LiSnNO (Pmmn)

This crystal was modelled from LiTiNO (Pmmn; itself a constructed crystal) by replacing Ti by Sn.

Method
VASP relaxed the cell in PBEsol, with PBE PAW potentials (Li_sv, N, O, Sn_d), a 520 eV cutoff, Gaussian smearing of 0.1 eV. That geometry also served for the hybrid HSE06 (VASP). A copy was also relaxed with the machine-learned potential PET-OMAD-S and r2SCAN (VASP).

Computing times, on virtual CPUs of a shared Intel Xeon server
Method | k-points | One run
PBEsol (VASP) | 12×9×6 | 1.9 min on 2 CPUs
r2SCAN (VASP) | 12×9×6 | 3.6 min on 2 CPUs
r2SCAN-L (VASP) | 12×9×6 | 92 s on 4 CPUs
DD-RSH-CAM (VASP) | 7×5×4 | 11 min on 16 CPUs
HSE06 (VASP) | 7×5×4 | 18 min on 16 CPUs
RPA@r2SCAN (VASP) | n/a | 47 min on 8 CPUs
PET-OMAD-S | n/a | under 1 s on 1 CPU
One run is the wall time to compute the 8-atom cell from scratch, at fixed geometry with those k-points, plus any analysis of its bands, orbitals and charges, which differs between methods. One run of DD-RSH-CAM (VASP) leaves out the run for its permittivity. The RPA's time for a cell covers about twenty starts of its program, on the primitive cell and several k-meshes, which count as one run.

Properties
Property | PBEsol | HSE06 | PET-OMAD-S | r2SCAN
Band gap (eV) | 1.13 | 2.37 | n/a | 1.74
Formation energy (eV/atom) | −1.050 | n/a | n/a | −1.115
Volume per atom (Å³) | 10.67 | n/a | 10.66 | 10.64
Bulk modulus (GPa) | 115 | n/a | 105 | n/a
Harmonic-mean electron mass (m_e) | 0.242 | n/a | n/a | 0.271
Shear modulus (GPa) | 75 | n/a | 70 | n/a

In PBEsol the gap is direct; the valence edge is mainly N p.

Stability
At 0 K, PBEsol finds no imaginary vibration at the zone centre. The RPA's numerical error is about 5 meV per atom in a crystal with a clear gap and 15 in one without, or at times three times that, so it doesn't resolve smaller differences. In RPA@r2SCAN (VASP), at the PBEsol geometry and so with some strain energy, this crystal's formation energy from the elements is −1.092 eV/atom.

Structure
The crystal is orthorhombic (Pmmn). Its primitive cell in POSCAR format:
LiSnNO
1.0
3.1486 0 0
0 4.3029 0
0 0 6.3032
Li N O Sn
2 2 2 2
Direct
0 0 0.1064
0.5 0.5 0.8936
0 0.5 0.601
0.5 0 0.399
0 0.5 0.13
0.5 0 0.87
0 0 0.641
0.5 0.5 0.359

Li has 2 N at 2.42 and 4 O at 2.16 to 2.17 Å; Sn has 4 N at 2.17 to 2.19 and 2 O at 2.14 Å.